Relaxed structures: Fm-3m LiCl(100) on Pm-3m SrZrO3(100)

5 cells of LiCl(100) on 4 of SrZrO3(100), with [031] along [010]; the film is strained by +3.0% and +3.0% in the plane and −1.7% along its normal. The learned potential PET-MAD placed the film on the substrate, for up to three pairs of terminations. DFT then relaxed up to 6 Å on each side of the interface, with the rest of the substrate held and the rest of the film rigid, and the same atoms of each slab alone.

The interface (40 Cl, 40 Li, 60 O, 20 Sr and 20 Zr atoms), relaxed in r2SCAN+rVV10:
180
Lattice="8.2797 0 0 0 8.2797 0 0 0 51.84" pbc="T T F"
O 0.002 2.064 6.572
Zr 2.068 2.065 6.559
O 4.141 2.064 6.572
Zr 6.207 2.065 6.559
O 2.075 4.136 6.571
O 6.215 4.136 6.571
O 0.002 6.204 6.572
Zr 2.068 6.205 6.559
O 4.141 6.204 6.572
Zr 6.207 6.205 6.559
O 2.075 8.276 6.571
O 6.215 8.276 6.571
Sr 4.132 4.134 8.393
Sr 8.272 4.134 8.393
Sr 4.132 8.274 8.393
Sr 8.272 8.274 8.393
O 2.075 2.068 8.512
O 6.215 2.068 8.512
O 2.075 6.208 8.512
O 6.215 6.208 8.512
O 0.004 2.07 10.599
Zr 2.071 2.069 10.604
O 4.144 2.07 10.599
Zr 6.21 2.069 10.604
O 2.084 4.139 10.601
O 6.224 4.139 10.601
O 0.004 6.21 10.599
Zr 2.071 6.209 10.604
O 4.144 6.21 10.599
Zr 6.21 6.209 10.604
O 2.084 8.279 10.601
O 6.224 8.279 10.601
Sr 0 0 12.65
Sr 4.14 0 12.65
O 2.07 2.07 12.65
O 6.21 2.07 12.65
Sr 0 4.14 12.65
Sr 4.14 4.14 12.65
O 2.07 6.21 12.65
O 6.21 6.21 12.65
O 2.07 0 14.72
O 6.21 0 14.72
O 0 2.07 14.72
Zr 2.07 2.07 14.72
O 4.14 2.07 14.72
Zr 6.21 2.07 14.72
O 2.07 4.14 14.72
O 6.21 4.14 14.72
O 0 6.21 14.72
Zr 2.07 6.21 14.72
O 4.14 6.21 14.72
Zr 6.21 6.21 14.72
Sr 0 0 16.79
Sr 4.14 0 16.79
O 2.07 2.07 16.79
O 6.21 2.07 16.79
Sr 0 4.14 16.79
Sr 4.14 4.14 16.79
O 2.07 6.21 16.79
O 6.21 6.21 16.79
O 2.07 0 18.86
O 6.21 0 18.86
O 0 2.07 18.86
Zr 2.07 2.07 18.86
O 4.14 2.07 18.86
Zr 6.21 2.07 18.86
O 2.07 4.14 18.86
O 6.21 4.14 18.86
O 0 6.21 18.86
Zr 2.07 6.21 18.86
O 4.14 6.21 18.86
Zr 6.21 6.21 18.86
Sr 8.269 4.123 20.837
Sr 4.174 4.237 20.835
Sr 4.143 8.144 20.823
Sr 8.264 0.094 20.931
O 1.782 2.176 20.927
O 6.43 2.23 20.93
O 2.182 6.046 20.933
O 6.152 6.087 20.937
O 2.457 0 22.691
O 5.814 0.031 22.677
O 4.113 2.518 22.711
O 0.03 6.643 22.89
Zr 2.09 2.024 22.964
Zr 6.167 2.043 22.982
Zr 2.076 6.181 23.021
Zr 6.254 6.218 23.047
O 4.169 5.829 23.053
O 1.709 4.132 23.238
O 6.595 4.164 23.217
O 8.254 1.732 23.256
Sr 4.147 8.236 24.664
Sr 4.097 3.951 24.805
O 2.334 1.815 24.998
O 5.754 1.981 24.99
Sr 8.276 3.764 24.957
O 2.162 6.6 25.027
O 6.269 6.747 25.02
Sr 0.123 8.135 24.958
Li 2.263 1.746 26.842
Li 5.829 1.936 26.826
Li 2.337 6.382 26.846
Li 6.178 6.601 26.845
Cl 8.12 1.783 27.32
Cl 2.339 4.044 27.328
Cl 5.908 4.343 27.289
Cl 4.113 0.041 27.559
Cl 0.181 6.648 27.669
Li 8.259 4.271 28.127
Cl 4.879 2.541 30.227
Cl 3.189 5.86 30.244
Li 4.04 0.051 30.253
Cl 1.581 0.921 30.25
Li 7.38 1.607 30.344
Li 2.517 3.396 30.338
Cl 8.16 4.145 30.337
Li 5.549 4.999 30.332
Li 0.685 6.855 30.255
Cl 6.474 7.512 30.285
Cl 4.03 0.06 32.763
Li 1.546 0.888 32.763
Cl 7.342 1.716 32.763
Li 4.858 2.544 32.763
Cl 2.374 3.372 32.763
Li 8.17 4.2 32.763
Cl 5.686 5.028 32.763
Li 3.202 5.856 32.763
Cl 0.719 6.684 32.763
Li 6.514 7.511 32.763
Li 4.03 0.06 35.26
Cl 1.546 0.888 35.26
Li 7.342 1.716 35.26
Cl 4.858 2.544 35.26
Li 2.374 3.372 35.26
Cl 8.17 4.2 35.26
Li 5.686 5.028 35.26
Cl 3.202 5.856 35.26
Li 0.719 6.684 35.26
Cl 6.514 7.511 35.26
Cl 4.03 0.06 37.758
Li 1.546 0.888 37.758
Cl 7.342 1.716 37.758
Li 4.858 2.544 37.758
Cl 2.374 3.372 37.758
Li 8.17 4.2 37.758
Cl 5.686 5.028 37.758
Li 3.202 5.856 37.758
Cl 0.719 6.684 37.758
Li 6.514 7.511 37.758
Li 4.03 0.06 40.255
Cl 1.546 0.888 40.255
Li 7.342 1.716 40.255
Cl 4.858 2.544 40.255
Li 2.374 3.372 40.255
Cl 8.17 4.2 40.255
Li 5.686 5.028 40.255
Cl 3.202 5.856 40.255
Li 0.719 6.684 40.255
Cl 6.514 7.511 40.255
Cl 4.028 0.057 42.725
Cl 7.34 1.713 42.725
Cl 2.372 3.369 42.725
Cl 5.684 5.025 42.725
Cl 0.716 6.681 42.725
Li 1.561 0.895 42.786
Li 4.872 2.551 42.786
Li 8.184 4.207 42.786
Li 3.216 5.863 42.786
Li 6.528 7.519 42.786
Li 4.035 0.062 45.116
Li 7.347 1.718 45.116
Li 2.379 3.374 45.116
Li 5.691 5.03 45.116
Li 0.723 6.686 45.116
Cl 1.547 0.885 45.292
Cl 4.859 2.541 45.292
Cl 8.171 4.197 45.292
Cl 3.203 5.853 45.292
Cl 6.515 7.509 45.292

The strained slab of Fm-3m LiCl(100) alone (40 Cl and 40 Li atoms), relaxed in r2SCAN+rVV10:
80
Lattice="8.2797 0 0 0 8.2797 0 0 0 30.72" pbc="T T F"
Cl 4.022 0.057 6.578
Cl 7.334 1.713 6.578
Cl 2.367 3.369 6.578
Cl 5.678 5.025 6.578
Cl 0.711 6.681 6.578
Li 1.54 0.887 6.753
Li 4.852 2.543 6.753
Li 8.164 4.199 6.753
Li 3.196 5.855 6.753
Li 6.508 7.511 6.753
Li 4.024 0.059 9.084
Cl 1.539 0.887 9.144
Li 7.336 1.716 9.084
Cl 4.851 2.543 9.144
Li 2.369 3.371 9.084
Cl 8.163 4.199 9.144
Li 5.68 5.027 9.084
Cl 3.195 5.854 9.144
Li 0.713 6.683 9.084
Cl 6.507 7.51 9.144
Cl 4.023 0.06 11.614
Li 1.54 0.888 11.614
Cl 7.335 1.716 11.614
Li 4.851 2.544 11.614
Cl 2.368 3.372 11.614
Li 8.163 4.2 11.614
Cl 5.679 5.028 11.614
Li 3.196 5.856 11.614
Cl 0.712 6.684 11.614
Li 6.507 7.512 11.614
Li 4.023 0.06 14.111
Cl 1.54 0.888 14.111
Li 7.335 1.716 14.111
Cl 4.851 2.544 14.111
Li 2.368 3.372 14.111
Cl 8.163 4.2 14.111
Li 5.679 5.028 14.111
Cl 3.196 5.856 14.111
Li 0.712 6.684 14.111
Cl 6.507 7.512 14.111
Cl 4.023 0.06 16.608
Li 1.54 0.888 16.608
Cl 7.335 1.716 16.608
Li 4.851 2.544 16.608
Cl 2.368 3.372 16.608
Li 8.163 4.2 16.608
Cl 5.679 5.028 16.608
Li 3.196 5.856 16.608
Cl 0.712 6.684 16.608
Li 6.507 7.512 16.608
Li 4.023 0.06 19.105
Cl 1.54 0.888 19.105
Li 7.335 1.716 19.105
Cl 4.851 2.544 19.105
Li 2.368 3.372 19.105
Cl 8.163 4.2 19.105
Li 5.679 5.028 19.105
Cl 3.196 5.856 19.105
Li 0.712 6.684 19.105
Cl 6.507 7.512 19.105
Cl 4.021 0.058 21.576
Li 1.554 0.896 21.637
Cl 7.333 1.714 21.576
Li 4.865 2.552 21.637
Cl 2.365 3.37 21.576
Li 8.177 4.208 21.637
Cl 5.677 5.026 21.576
Li 3.21 5.864 21.637
Cl 0.709 6.681 21.576
Li 6.521 7.52 21.637
Li 4.028 0.063 23.967
Li 7.34 1.719 23.967
Li 2.372 3.375 23.967
Li 5.684 5.031 23.967
Li 0.716 6.687 23.967
Cl 1.54 0.886 24.142
Cl 4.852 2.542 24.142
Cl 8.164 4.198 24.142
Cl 3.196 5.854 24.142
Cl 6.508 7.51 24.142

The interface (40 Cl, 40 Li, 60 O, 20 Sr and 20 Zr atoms), relaxed in r2SCAN+rVV10:
180
Lattice="8.2797 0 0 0 8.2797 0 0 0 53.76" pbc="T T F"
O 2.052 2.053 7.38
O 6.191 2.053 7.38
O 2.052 6.193 7.38
O 6.191 6.193 7.38
Sr 0.012 0.011 7.691
Sr 4.152 0.011 7.691
Sr 0.012 4.151 7.691
Sr 4.152 4.151 7.691
Zr 2.069 2.069 9.406
Zr 6.209 2.069 9.406
Zr 2.069 6.209 9.406
Zr 6.209 6.209 9.406
O 4.137 2.063 9.463
O 8.277 2.063 9.463
O 2.067 4.137 9.462
O 6.207 4.137 9.462
O 4.137 6.203 9.463
O 8.277 6.203 9.463
O 2.067 8.277 9.462
O 6.207 8.277 9.462
O 2.069 2.069 11.538
O 6.209 2.069 11.538
O 2.069 6.209 11.538
O 6.209 6.209 11.538
Sr 0 4.137 11.598
Sr 4.14 4.137 11.598
Sr 0 8.277 11.598
Sr 4.14 8.277 11.598
O 2.07 0 13.593
O 6.21 0 13.593
O 0 2.07 13.593
Zr 2.07 2.07 13.593
O 4.14 2.07 13.593
Zr 6.21 2.07 13.593
O 2.07 4.14 13.593
O 6.21 4.14 13.593
O 0 6.21 13.593
Zr 2.07 6.21 13.593
O 4.14 6.21 13.593
Zr 6.21 6.21 13.593
Sr 0 0 15.663
Sr 4.14 0 15.663
O 2.07 2.07 15.663
O 6.21 2.07 15.663
Sr 0 4.14 15.663
Sr 4.14 4.14 15.663
O 2.07 6.21 15.663
O 6.21 6.21 15.663
O 2.07 0 17.733
O 6.21 0 17.733
O 0 2.07 17.733
Zr 2.07 2.07 17.733
O 4.14 2.07 17.733
Zr 6.21 2.07 17.733
O 2.07 4.14 17.733
O 6.21 4.14 17.733
O 0 6.21 17.733
Zr 2.07 6.21 17.733
O 4.14 6.21 17.733
Zr 6.21 6.21 17.733
Sr 0 0 19.803
Sr 4.14 0 19.803
O 2.07 2.07 19.803
O 6.21 2.07 19.803
Sr 0 4.14 19.803
Sr 4.14 4.14 19.803
O 2.07 6.21 19.803
O 6.21 6.21 19.803
O 8.274 2.507 21.719
O 0.005 5.773 21.719
O 2.527 4.131 21.783
O 5.752 4.149 21.784
O 6.608 0.008 21.945
Zr 2.051 2.083 21.855
Zr 6.222 2.091 21.855
Zr 2.057 6.189 21.855
Zr 6.228 6.197 21.855
O 1.671 8.272 21.945
O 4.135 1.674 21.957
O 4.144 6.606 21.957
O 1.756 2.296 23.918
O 6.444 2.376 23.917
Sr 0 4.14 23.889
Sr 4.139 4.141 23.917
O 1.836 5.903 23.917
O 6.524 5.986 23.917
Sr 4.139 0.001 23.975
Sr -0.001 0.001 24.061
O 6.148 0.029 25.534
O 4.111 2.093 25.506
O 4.168 6.188 25.506
O 2.131 8.252 25.534
Zr 2.066 2.033 25.877
Zr 6.156 2.09 25.876
Zr 2.123 6.191 25.876
Zr 6.213 6.249 25.876
O 8.239 1.942 26.212
O 2.122 4.101 26.244
O 6.157 4.18 26.244
O 0.041 6.339 26.212
Li 8.167 1.942 28.144
Li 0.111 6.342 28.144
Li 2.186 4.028 28.17
Li 6.093 4.254 28.169
Cl 2.223 1.552 28.517
Cl 5.686 1.917 28.516
Cl 2.593 6.365 28.517
Cl 6.055 6.73 28.516
Li 4.139 0.002 28.892
Cl -0.001 4.142 29.011
Cl 4.14 0.003 31.306
Cl 7.496 1.599 31.418
Cl 2.545 3.361 31.417
Li 8.279 4.146 31.426
Cl 5.736 4.925 31.417
Cl 0.784 6.687 31.417
Li 1.612 0.902 31.489
Li 5.038 2.53 31.491
Li 3.243 5.756 31.49
Li 6.669 7.388 31.49
Li 4.139 0.004 33.912
Cl 1.656 0.831 33.912
Li 7.451 1.659 33.912
Cl 4.968 2.487 33.912
Li 2.484 3.315 33.912
Cl 0 4.143 33.912
Li 5.795 4.971 33.912
Cl 3.312 5.799 33.912
Li 0.828 6.627 33.912
Cl 6.623 7.455 33.912
Cl 4.139 0.004 36.409
Li 1.656 0.831 36.409
Cl 7.451 1.659 36.409
Li 4.968 2.487 36.409
Cl 2.484 3.315 36.409
Li 0 4.143 36.409
Cl 5.795 4.971 36.409
Li 3.312 5.799 36.409
Cl 0.828 6.627 36.409
Li 6.623 7.455 36.409
Li 4.139 0.004 38.906
Cl 1.656 0.831 38.906
Li 7.451 1.659 38.906
Cl 4.968 2.487 38.906
Li 2.484 3.315 38.906
Cl 0 4.143 38.906
Li 5.795 4.971 38.906
Cl 3.312 5.799 38.906
Li 0.828 6.627 38.906
Cl 6.623 7.455 38.906
Cl 4.139 0.004 41.403
Li 1.656 0.831 41.403
Cl 7.451 1.659 41.403
Li 4.968 2.487 41.403
Cl 2.484 3.315 41.403
Li 0 4.143 41.403
Cl 5.795 4.971 41.403
Li 3.312 5.799 41.403
Cl 0.828 6.627 41.403
Li 6.623 7.455 41.403
Li 4.154 0.011 43.935
Cl 1.653 0.829 43.873
Li 7.465 1.667 43.935
Cl 4.965 2.485 43.873
Li 2.498 3.323 43.935
Cl 8.277 4.141 43.873
Li 5.81 4.979 43.935
Cl 3.309 5.796 43.873
Li 0.842 6.635 43.935
Cl 6.621 7.452 43.873
Li 1.66 0.834 46.265
Li 4.972 2.49 46.265
Li 0.004 4.146 46.265
Li 3.316 5.802 46.265
Li 6.628 7.458 46.265
Cl 4.14 0.001 46.44
Cl 7.452 1.657 46.44
Cl 2.484 3.313 46.44
Cl 5.796 4.969 46.44
Cl 0.829 6.625 46.44
